Relaxed structures: F-43m ZnS(110) on Ibam SiS2(110)

3 cells of ZnS(110) on 2 of SiS2(110), with [001] along [001]; the film is strained by +2.9% and −3.3% in the plane and −0.4% along its normal. The learned potential PET-MAD placed the film on the substrate, for up to three pairs of terminations. DFT then relaxed up to 6 Å on each side of the interface, with the rest of the substrate held and the rest of the film rigid, and the same atoms of each slab alone.

The interface (62 S, 16 Si and 30 Zn atoms), relaxed in r2SCAN+rVV10:
108
Lattice="5.5245 0 0 0 11.0119 0 0 0 51.2" pbc="T T F"
S 5.522 2.63 6.819
S 2.76 8.136 6.819
S 2.758 4.526 8.051
S 5.52 10.031 8.051
Si 1.377 2.942 8.414
Si 4.142 2.942 8.413
Si 1.38 8.448 8.413
Si 4.139 8.447 8.414
S 2.76 1.352 8.753
S 5.523 6.858 8.753
S 5.521 3.262 10.006
S 2.759 8.768 10.006
S 2.762 5.273 11.691
S 0 10.779 11.691
S 2.762 1.712 12.835
S 0 7.218 12.835
Si 1.381 0.148 13.269
Si 4.143 0.148 13.269
Si 1.381 5.654 13.269
Si 4.143 5.654 13.269
S 0 4.09 13.704
S 2.762 9.596 13.704
S 0 0.529 14.847
S 2.762 6.035 14.847
S 2.762 2.446 16.501
S 0 7.952 16.501
S 0 4.391 17.645
S 2.762 9.897 17.645
Si 1.381 2.827 18.079
Si 4.143 2.827 18.079
Si 1.381 8.333 18.079
Si 4.143 8.333 18.079
S 0 1.263 18.514
S 2.762 6.769 18.514
S 2.763 3.216 19.66
S 0.001 8.711 19.659
S 2.844 10.574 21.157
S 0.259 5.525 21.757
S 0.073 1.631 22.216
Si 1.462 0.085 22.697
Si 4.218 0.078 22.709
S 3.022 7.314 23.187
S 0.086 9.576 23.285
Si 1.65 5.693 23.363
Si 4.403 5.699 23.376
S 3.03 4.081 23.53
S 2.832 0.601 24.225
S 0.274 5.856 24.992
S 3.092 2.424 27.136
S 3.084 6.087 27.117
S 3.098 9.742 27.132
Zn 1.971 0.574 27.7
Zn 1.923 4.254 27.652
Zn 1.933 7.919 27.671
Zn 4.343 6.082 29.046
Zn 4.342 2.42 29.065
Zn 4.344 9.748 29.064
S 0.233 0.578 29.155
S 0.234 4.251 29.157
S 0.233 7.915 29.16
S 3.016 2.413 31.015
S 3.022 6.083 31.006
S 3.017 9.755 31.015
Zn 1.598 0.578 31.053
Zn 1.602 4.25 31.052
Zn 1.603 7.916 31.054
S 0.236 0.577 32.919
Zn 4.351 2.412 32.919
S 0.236 4.247 32.919
Zn 4.351 6.082 32.919
S 0.236 7.918 32.919
Zn 4.351 9.753 32.919
Zn 1.589 0.576 34.811
S 2.998 2.412 34.81
Zn 1.589 4.247 34.811
S 2.998 6.082 34.81
Zn 1.589 7.918 34.811
S 2.998 9.753 34.81
S 0.236 0.577 36.701
Zn 4.351 2.412 36.702
S 0.236 4.247 36.701
Zn 4.351 6.082 36.702
S 0.236 7.918 36.701
Zn 4.351 9.753 36.702
Zn 1.589 0.576 38.593
S 2.998 2.412 38.592
Zn 1.589 4.247 38.593
S 2.998 6.082 38.592
Zn 1.589 7.918 38.593
S 2.998 9.753 38.592
S 0.252 0.583 40.502
Zn 4.36 2.418 40.453
S 0.252 4.253 40.502
Zn 4.36 6.089 40.453
S 0.252 7.924 40.502
Zn 4.36 9.759 40.453
S 2.992 2.423 42.346
S 2.992 6.093 42.346
S 2.992 9.764 42.346
Zn 1.576 0.587 42.462
Zn 1.576 4.258 42.462
Zn 1.576 7.929 42.462
Zn 4.726 2.425 43.796
Zn 4.726 6.095 43.796
Zn 4.726 9.766 43.796
S 0.319 0.588 44.387
S 0.319 4.259 44.387
S 0.319 7.929 44.387

The strained slab of F-43m ZnS(110) alone (30 S and 30 Zn atoms), relaxed in r2SCAN+rVV10:
60
Lattice="5.5245 0 0 0 11.0119 0 0 0 30.72" pbc="T T F"
S 3.087 2.422 6.729
S 3.088 6.093 6.728
S 3.086 9.763 6.727
Zn 1.971 0.588 7.319
Zn 1.973 4.258 7.32
Zn 1.971 7.928 7.318
Zn 4.346 2.42 8.655
Zn 4.345 6.09 8.655
Zn 4.346 9.761 8.652
S 0.235 0.583 8.771
S 0.236 4.255 8.772
S 0.235 7.925 8.772
S 3.022 2.415 10.617
S 3.021 6.086 10.617
S 3.022 9.756 10.616
Zn 1.605 0.579 10.664
Zn 1.605 4.25 10.663
Zn 1.604 7.92 10.664
S 0.238 0.573 12.525
Zn 4.354 2.408 12.526
S 0.238 4.244 12.525
Zn 4.354 6.079 12.526
S 0.238 7.914 12.525
Zn 4.354 9.749 12.526
Zn 1.591 0.573 14.417
S 3 2.408 14.416
Zn 1.591 4.243 14.417
S 3 6.079 14.416
Zn 1.591 7.914 14.417
S 3 9.749 14.416
S 0.238 0.573 16.307
Zn 4.354 2.408 16.308
S 0.238 4.244 16.307
Zn 4.354 6.079 16.308
S 0.238 7.914 16.307
Zn 4.354 9.749 16.308
Zn 1.591 0.573 18.199
S 3 2.408 18.198
Zn 1.591 4.243 18.199
S 3 6.079 18.198
Zn 1.591 7.914 18.199
S 3 9.749 18.198
S 0.254 0.579 20.108
Zn 4.362 2.414 20.059
S 0.254 4.25 20.108
Zn 4.362 6.085 20.059
S 0.254 7.92 20.108
Zn 4.362 9.756 20.059
S 2.994 2.419 21.953
S 2.994 6.09 21.953
S 2.994 9.76 21.953
Zn 1.579 0.584 22.068
Zn 1.579 4.254 22.068
Zn 1.579 7.925 22.068
Zn 4.728 2.421 23.402
Zn 4.728 6.092 23.402
Zn 4.728 9.762 23.402
S 0.321 0.585 23.993
S 0.321 4.255 23.993
S 0.321 7.926 23.993
